Relaxed surfaces of CsLa4Si8Al2 (P-3m1)

Miller indices refer to the conventional cell with roughly a = 4.2 Å, c = 23.9 Å. A slab's termination, or an adsorbate's site, needn't be the most stable one. Unless it was free, the lattice is the bulk crystal's, which may come from another functional.

A (0001) slab with Cs beyond the crystal's formula (2 Al, 2 Cs, 4 La and 8 Si atoms), relaxed in r2SCAN:
16
Lattice="4.1255 0 0 -2.0628 3.5728 0 0 0 40.9106" pbc="T T F"
Cs 0 0 8.51
Si 0 2.382 11.019
Si 2.063 1.191 11.593
La 0 0 13.66
Si 0 2.382 15.786
Al 2.063 1.191 16.091
La 0 0 18.307
Si 0 2.382 20.405
Si 2.063 1.191 20.505
La 0 0 22.603
Al 0 2.382 24.82
Si 2.063 1.191 25.124
La 0 0 27.25
Si 0 2.382 29.317
Si 2.063 1.191 29.892
Cs 0 0 32.4

A (0001) slab (4 Al, 2 Cs, 8 La and 16 Si atoms), relaxed in r2SCAN:
30
Lattice="4.1255 0 0 0 7.1456 0 0 0 40.9106" pbc="T T F"
Cs 0 7.059 8.423
Si 0 2.407 10.86
Si 2.063 5.939 10.971
Si 2.063 1.209 11.595
Si 0 4.752 11.623
La 2.063 3.571 13.673
La 0 7.144 13.65
Si 0 2.381 15.804
Si 2.063 5.956 15.805
Al 2.063 1.191 16.076
Al 0 4.763 16.076
La 0 0 18.312
La 2.063 3.572 18.309
Si 0 2.386 20.412
Si 2.063 5.96 20.412
Si 2.063 1.186 20.499
Si 0 4.759 20.499
La 0 0.001 22.602
La 2.063 3.573 22.598
Al 0 2.382 24.835
Al 2.063 5.955 24.835
Si 2.063 1.192 25.107
Si 0 4.762 25.105
La 0 0.002 27.238
La 2.063 3.574 27.261
Si 0 2.364 29.316
Si 2.063 5.967 29.287
Si 0 4.779 29.94
Si 2.063 1.166 30.051
Cs 2.063 3.659 32.488

A (0001) slab with Al2Cs2La2Si4 beyond the crystal's formula (4 Al, 3 Cs, 6 La and 12 Si atoms), relaxed in r2SCAN:
25
Lattice="4.1255 0 0 -2.0628 3.5728 0 0 0 54.4354" pbc="T T F"
Cs 0 0 7.432
Al 2.063 1.191 10.258
Si 0 2.382 10.522
La 0 0 12.777
Si 2.063 1.191 14.918
Si 0 2.382 14.901
La 0 0 17.057
Al 0 2.382 19.291
Si 2.063 1.191 19.575
La 0 0 21.71
Si 0 2.382 23.767
Si 2.063 1.191 24.428
Cs 0 0 27.218
Si 0 2.382 30.008
Si 2.063 1.191 30.668
La 0 0 32.725
Si 0 2.382 34.86
Al 2.063 1.191 35.144
La 0 0 37.378
Si 2.063 1.191 39.535
Si 0 2.382 39.518
La 0 0 41.658
Si 2.063 1.191 43.913
Al 0 2.382 44.177
Cs 0 0 47.004
